Relaxed crystal structures

Ce2CdN2Se2 (P42/nmc), relaxed in r2SCAN:
{"group": "P4_2/nmc", "origin": 2, "cell": {"a": 3.954, "c": 18.704}, "sites": [["Ce", "4d", 0.25, 0.25, 0.0606], ["Cd", "2a", 0.75, 0.25, 0.75], ["N", "4c", 0.75, 0.25, 0.5009], ["Se", "4d", 0.25, 0.25, 0.3453]]}

CeBiNSe2 (P4/nmm), relaxed in r2SCAN:
{"group": "P4/nmm", "origin": 2, "cell": {"a": 4.048, "c": 14.844}, "sites": [["Ce", "2c", 0.25, 0.25, 0.0745], ["N", "2a", 0.75, 0.25, 0], ["Bi", "2c", 0.25, 0.25, 0.6392], ["Se", "2c", 0.25, 0.25, 0.3993], ["Se", "2c", 0.25, 0.25, 0.8178]]}

CeBiNTe2 (P4/nmm), relaxed in r2SCAN:
{"group": "P4/nmm", "origin": 2, "cell": {"a": 4.187, "c": 16.306}, "sites": [["Ce", "2c", 0.25, 0.25, 0.0639], ["N", "2a", 0.75, 0.25, 0], ["Bi", "2c", 0.25, 0.25, 0.6491], ["Te", "2c", 0.25, 0.25, 0.405], ["Te", "2c", 0.25, 0.25, 0.8256]]}

CeSbNTe2 (R-3m), relaxed in r2SCAN:
{"group": "R-3m", "cell": {"a": 4.11, "c": 55.512}, "sites": [["Ce", "6c", 0, 0, 0.691], ["N", "6c", 0, 0, 0.3485], ["Te", "6c", 0, 0, 0.0661], ["Sb", "6c", 0, 0, 0.4364], ["Te", "6c", 0, 0, 0.8016]]}

Pb2Ce2N2Se3 (R-3m), relaxed in r2SCAN:
{"group": "R-3m", "cell": {"a": 4.068, "c": 43.428}, "sites": [["Ce", "6c", 0, 0, 0.3648], ["N", "6c", 0, 0, 0.6858], ["Se", "6c", 0, 0, 0.0784], ["Pb", "6c", 0, 0, 0.7891], ["Se", "3b", 0, 0, 0.5]]}

CeInNSe2 (R-3m), relaxed in r2SCAN:
{"group": "R-3m", "cell": {"a": 3.954, "c": 50.207}, "sites": [["Ce", "6c", 0, 0, 0.6946], ["N", "6c", 0, 0, 0.3506], ["Se", "6c", 0, 0, 0.0696], ["In", "6c", 0, 0, 0.4396], ["Se", "6c", 0, 0, 0.7996]]}

SrLaCeN3 (P3m1), relaxed in r2SCAN:
{"group": "P3m1", "cell": {"a": 3.678, "c": 9.073}, "sites": [["Ce", "1a", 0, 0, 0], ["La", "1b", "1/3", "2/3", 0.3428], ["Sr", "1c", "2/3", "1/3", 0.6718], ["N", "1c", "2/3", "1/3", 0.1364], ["N", "1a", 0, 0, 0.4805], ["N", "1b", "1/3", "2/3", 0.8667]]}

CaLa2CeN4 (C2/m), relaxed in r2SCAN:
{"group": "C2/m", "cell": {"a": 12.094, "b": 3.669, "c": 6.294, "beta": 100.33}, "sites": [["Ce", "2a", 0, 0, 0], ["Ca", "2d", 0, 0.5, 0.5], ["La", "4i", 0.2496, 0, 0.7457], ["N", "4i", 0.6142, 0, 0.8938], ["N", "4i", 0.1272, 0, 0.3523]]}

Ca3La7Ce3N13 (R3), relaxed in r2SCAN:
{"group": "R3", "cell": {"a": 13.197, "c": 8.961}, "sites": [["La", "3a", 0, 0, 0], ["Ce", "9b", 0.2278, 0.3064, -0.0053], ["Ca", "9b", 0.7711, 0.6957, 0.004], ["La", "9b", 0.4658, 0.6151, -0.0004], ["La", "9b", 0.538, 0.3868, 0.0009], ["N", "3a", 0, 0, 0.4822], ["N", "9b", 0.2449, 0.3079, 0.485], ["N", "9b", 0.7788, 0.6879, 0.4777], ["N", "9b", 0.4543, 0.6063, 0.4984], ["N", "9b", 0.5242, 0.3773, 0.491]]}

La9Ce3N13 (R3), relaxed in r2SCAN:
{"group": "R3", "cell": {"a": 13.319, "c": 9.054}, "sites": [["Ce", "9b", 0.2309, 0.3084, 0], ["La", "9b", 0.7826, 0.7086, 0.0009], ["La", "9b", 0.46, 0.6138, -0.0021], ["La", "9b", 0.5402, 0.3834, 0.0062], ["N", "3a", 0, 0, 0.4813], ["N", "9b", 0.2393, 0.3107, 0.4852], ["N", "9b", 0.778, 0.6842, 0.4747], ["N", "9b", 0.4734, 0.6043, 0.4655], ["N", "9b", 0.5104, 0.3836, 0.5196]]}

Ca3La7Ce3N13 (Cm), relaxed in r2SCAN:
{"group": "Cm", "cell": {"a": 12.09, "b": 3.663, "c": 21.101, "beta": 105.1}, "sites": [["Ce", "2a", 0, 0, 0], ["Ca", "2a", 0.3141, 0, 0.0751], ["La", "2a", 0.6162, 0, 0.1505], ["La", "2a", 0.9223, 0, 0.2299], ["Ce", "2a", 0.2306, 0, 0.3073], ["Ca", "2a", 0.5435, 0, 0.3811], ["La", "2a", 0.8468, 0, 0.4572], ["La", "2a", 0.1529, 0, 0.5364], ["Ce", "2a", 0.4611, 0, 0.6139], ["Ca", "2a", 0.7755, 0, 0.6881], ["La", "2a", 0.0816, 0, 0.7625], ["La", "2a", 0.3862, 0, 0.8416], ["La", "2a", 0.6949, 0, 0.925], ["N", "2a", 0.9659, 0, 0.1137], ["N", "2a", 0.2727, 0, 0.2034], ["N", "2a", 0.5902, 0, 0.2733], ["N", "2a", 0.8674, 0, 0.3412], ["N", "2a", 0.1974, 0, 0.4204], ["N", "2a", 0.5037, 0, 0.5101], ["N", "2a", 0.8211, 0, 0.5798], ["N", "2a", 0.0984, 0, 0.648], ["N", "2a", 0.4306, 0, 0.7266], ["N", "2a", 0.7337, 0, 0.8123], ["N", "2a", 0.0384, 0, 0.8955], ["N", "2a", 0.3595, 0, 0.9661], ["N", "2a", 0.636, 0, 0.0348]]}
